Relaxed structures: Fe6GaIn

In Fe6GaIn, every In atom was replaced by Cd or Tl. Each began in the structure of Fe6GaIn, and the atoms and the lattice relaxed within its symmetry.

Fe6GaIn (P4/mmm), spin-polarized, relaxed in BEEF-vdW (VASP):
{"group": "P4/mmm", "cell": {"a": 3.78, "c": 7.37}, "sites": [["Fe", "1a", 0, 0, 0], ["Fe", "1b", 0, 0, 0.5], ["Fe", "4i", 0, 0.5, 0.2361], ["Ga", "1c", 0.5, 0.5, 0], ["In", "1d", 0.5, 0.5, 0.5]]}

Fe6GaIn (P4/mmm), spin-polarized, relaxed in HSE06 (our DFT code) (doubtful: it relaxed to a cell whose proportions differ from the given one's by over 8%):
{"group": "P4/mmm", "cell": {"a": 3.998, "c": 6.954}, "sites": [["Fe", "1a", 0, 0, 0], ["Fe", "1b", 0, 0, 0.5], ["Fe", "4i", 0, 0.5, 0.2381], ["Ga", "1c", 0.5, 0.5, 0], ["In", "1d", 0.5, 0.5, 0.5]]}

Fe6GaCd (P4/mmm), spin-polarized, relaxed in PBEsol (our DFT code):
{"group": "P4/mmm", "cell": {"a": 3.706, "c": 7.201}, "sites": [["Cd", "1d", 0.5, 0.5, 0.5], ["Fe", "1a", 0, 0, 0], ["Fe", "1b", 0, 0, 0.5], ["Fe", "4i", 0, 0.5, 0.2371], ["Ga", "1c", 0.5, 0.5, 0]]}

Fe6GaCd (P4/mmm), spin-polarized, relaxed in BEEF-vdW (VASP):
{"group": "P4/mmm", "cell": {"a": 3.775, "c": 7.406}, "sites": [["Cd", "1d", 0.5, 0.5, 0.5], ["Fe", "1a", 0, 0, 0], ["Fe", "1b", 0, 0, 0.5], ["Fe", "4i", 0, 0.5, 0.2359], ["Ga", "1c", 0.5, 0.5, 0]]}

Fe6GaCd (P4/mmm), spin-polarized, relaxed in HSE06 (our DFT code) (doubtful: it relaxed to a cell whose proportions differ from the given one's by over 8%):
{"group": "P4/mmm", "cell": {"a": 4.146, "c": 6.421}, "sites": [["Cd", "1d", 0.5, 0.5, 0.5], ["Fe", "1a", 0, 0, 0], ["Fe", "1b", 0, 0, 0.5], ["Fe", "4i", 0, 0.5, 0.2398], ["Ga", "1c", 0.5, 0.5, 0]]}

Fe6GaTl (P4/mmm), spin-polarized, relaxed in BEEF-vdW (VASP):
{"group": "P4/mmm", "cell": {"a": 3.815, "c": 7.383}, "sites": [["Fe", "1a", 0, 0, 0], ["Fe", "1b", 0, 0, 0.5], ["Fe", "4i", 0, 0.5, 0.2323], ["Ga", "1c", 0.5, 0.5, 0], ["Tl", "1d", 0.5, 0.5, 0.5]]}

Fe6GaTl (P4/mmm), spin-polarized, relaxed in HSE06 (our DFT code) (doubtful: it relaxed to a cell whose proportions differ from the given one's by over 8%):
{"group": "P4/mmm", "cell": {"a": 4.001, "c": 7.05}, "sites": [["Fe", "1a", 0, 0, 0], ["Fe", "1b", 0, 0, 0.5], ["Fe", "4i", 0, 0.5, 0.2353], ["Ga", "1c", 0.5, 0.5, 0], ["Tl", "1d", 0.5, 0.5, 0.5]]}

Fe6GaCd (P4/mmm), held on the lattice of Fe6GaIn, spin-polarized, relaxed in r2SCAN (our DFT code):
{"group": "P4/mmm", "cell": {"a": 3.763, "c": 7.326}, "sites": [["Cd", "1d", 0.5, 0.5, 0.5], ["Fe", "1a", 0, 0, 0], ["Fe", "1b", 0, 0, 0.5], ["Fe", "4i", 0, 0.5, 0.2373], ["Ga", "1c", 0.5, 0.5, 0]]}

Fe6GaCd (P4/mmm), held on the lattice of Fe6GaIn, spin-polarized, relaxed in PBEsol (our DFT code):
{"group": "P4/mmm", "cell": {"a": 3.713, "c": 7.209}, "sites": [["Cd", "1d", 0.5, 0.5, 0.5], ["Fe", "1a", 0, 0, 0], ["Fe", "1b", 0, 0, 0.5], ["Fe", "4i", 0, 0.5, 0.237], ["Ga", "1c", 0.5, 0.5, 0]]}

Fe6GaCd (P4/mmm), held on the lattice of Fe6GaIn, spin-polarized, relaxed in BEEF-vdW (VASP):
{"group": "P4/mmm", "cell": {"a": 3.78, "c": 7.369}, "sites": [["Cd", "1d", 0.5, 0.5, 0.5], ["Fe", "1a", 0, 0, 0], ["Fe", "1b", 0, 0, 0.5], ["Fe", "4i", 0, 0.5, 0.2359], ["Ga", "1c", 0.5, 0.5, 0]]}

Fe6GaCd (P4/mmm), held on the lattice of Fe6GaIn, spin-polarized, relaxed in HSE06 (our DFT code) (doubtful: it relaxed to a cell whose proportions differ from the given one's by over 8%):
{"group": "P4/mmm", "cell": {"a": 3.997, "c": 6.956}, "sites": [["Cd", "1d", 0.5, 0.5, 0.5], ["Fe", "1a", 0, 0, 0], ["Fe", "1b", 0, 0, 0.5], ["Fe", "4i", 0, 0.5, 0.24], ["Ga", "1c", 0.5, 0.5, 0]]}
